Relaxed structures: I-42d AgInS2(110) on Im-3 IrP3(110)

1 cell of AgInS2(110) on 1 of IrP3(110), with [1-1-1] along [1-1-1]; the film is strained by +1.0% and −3.5% in the plane and +1.1% along its normal. The learned potential PET-MAD placed the film on the substrate, for up to three pairs of terminations. DFT then relaxed up to 6 Å on each side of the interface, with the rest of the substrate held and the rest of the film rigid, and the same atoms of each slab alone.

The interface (11 Ag, 11 In, 16 Ir, 48 P and 22 S atoms), relaxed in r2SCAN+rVV10:
108
Lattice="6.9451 0 0 -2.315 6.5479 0 0 0 60.48" pbc="T T F"
Ir 3.526 0.059 7.695
P 2.428 1.898 8.233
P 4.025 3.401 8.307
P 0.107 4.897 8.626
P 4.697 0.246 9.511
P 5.781 2.177 9.503
Ir 1.156 1.664 10.22
P -1.263 5.834 10.163
P 1.376 3.976 10.299
Ir 3.528 4.891 10.261
P 3.256 1.212 11.117
P 4.554 3.036 11.169
P 0.049 4.879 11.858
P 0.033 1.418 12.287
P 3.316 6.042 12.288
Ir 3.473 0 13.098
Ir -1.157 3.274 13.098
P 1.318 0.499 13.886
P 4.599 5.139 13.886
P 4.599 1.659 14.318
P 0.031 3.523 15.107
P 1.318 5.344 15.107
Ir 1.157 1.637 15.933
P 3.312 2.569 15.895
Ir 3.473 4.911 15.933
P 5.949 0.705 15.971
P -1.318 4.478 16.759
P -0.031 6.298 16.759
P 4.661 1.615 17.548
P 0.997 2.775 17.98
P 2.346 4.683 17.98
Ir 3.473 0 18.769
Ir -1.157 3.274 18.769
P 2.284 1.865 19.557
P 3.633 3.773 19.557
P -0.031 4.933 19.989
P 4.661 0.249 20.778
P 5.949 2.07 20.778
Ir 1.157 1.637 21.604
P 1.318 3.979 21.642
Ir 3.473 4.911 21.604
P -1.318 5.843 21.566
P 3.312 1.204 22.43
P 4.599 3.025 22.43
P 0.031 4.889 23.219
P 0.031 1.409 23.651
P 3.312 6.049 23.651
Ir 5.786 3.262 24.441
Ir 1.152 6.544 24.43
P 4.603 5.142 25.244
P 1.319 0.497 25.265
P 4.569 1.671 25.679
P 0.036 3.454 26.43
P 1.339 5.288 26.36
Ir 1.14 1.649 27.337
P 3.282 2.613 27.259
Ir 3.433 4.949 27.271
P 5.889 0.757 27.382
P -1.32 4.463 28.064
P 0.166 6.123 28.094
P 4.538 1.705 28.935
P 1.947 4.929 29.215
P 0.836 2.9 29.344
Ir 5.629 3.388 30.026
In 2.165 1.615 31.187
Ag 3.251 5.165 31.249
S -0.87 5.655 31.332
S 4.264 2.873 31.855
S 0.854 2.398 33.268
In 0.326 4.808 33.356
S 2.569 5.866 33.579
Ag 5.51 1.767 33.908
S -0.835 5.465 35.445
Ag 1.326 1.427 35.55
In 3.733 4.802 35.49
S 3.777 2.341 35.626
In 4.959 1.55 37.631
Ag 0.288 4.853 37.638
S 2.694 5.637 37.584
S 0.352 2.322 37.679
In 1.486 1.552 39.732
S 3.826 2.319 39.684
Ag 3.761 4.847 39.732
S -0.781 5.638 39.782
Ag 4.918 1.579 41.838
S 0.379 2.363 41.783
In 0.329 4.824 41.83
S 2.667 5.596 41.878
Ag 1.446 1.573 43.932
In 3.801 4.826 43.931
S -0.804 5.593 43.884
S 3.849 2.364 43.981
In 4.959 1.55 46.029
Ag 0.288 4.853 46.037
S 2.694 5.637 45.983
S 0.352 2.322 46.078
In 1.479 1.529 48.115
S 3.834 2.282 48.126
Ag 3.794 4.82 48.097
S -0.745 5.624 48.188
S 0.241 2.386 50.073
In 0.453 4.845 50.224
S 2.75 5.718 50.238
Ag 4.686 1.756 50.518
Ag 1.86 1.459 51.677
In 4.151 4.439 51.783
S -0.691 5.545 52.277
S 3.833 2.34 52.804

The strained slab of I-42d AgInS2(110) alone (11 Ag, 11 In and 22 S atoms), relaxed in r2SCAN+rVV10:
44
Lattice="6.9451 0 0 -2.315 6.5479 0 0 0 35.84" pbc="T T F"
S 3.831 2.298 6.943
S -0.707 5.505 7.49
In 1.961 1.306 7.983
Ag 3.994 4.443 8.079
Ag 4.679 1.692 9.228
S 0.292 2.207 9.528
In 0.347 4.661 9.535
S 2.596 5.683 9.679
S 3.898 2.339 11.624
In 3.818 4.811 11.642
S -0.781 5.532 11.572
Ag 1.499 1.517 11.672
In 4.961 1.527 13.724
Ag 0.29 4.83 13.731
S 2.695 5.614 13.677
S 0.354 2.3 13.772
In 1.487 1.529 15.825
S 3.828 2.297 15.777
Ag 3.763 4.824 15.825
S -0.78 5.615 15.875
Ag 4.92 1.556 17.93
S 0.38 2.34 17.876
In 0.33 4.801 17.923
S 2.669 5.574 17.971
Ag 1.448 1.55 20.024
In 3.802 4.803 20.024
S -0.802 5.571 19.976
S 3.85 2.341 20.074
In 4.961 1.527 22.122
Ag 0.29 4.83 22.13
S 2.695 5.614 22.076
S 0.354 2.3 22.17
In 1.48 1.506 24.208
S 3.835 2.26 24.219
Ag 3.795 4.797 24.19
S -0.744 5.602 24.28
S 0.242 2.363 26.166
In 0.454 4.823 26.317
S 2.751 5.696 26.331
Ag 4.688 1.733 26.611
Ag 1.861 1.437 27.77
In 4.152 4.416 27.875
S -0.689 5.522 28.37
S 3.834 2.317 28.897
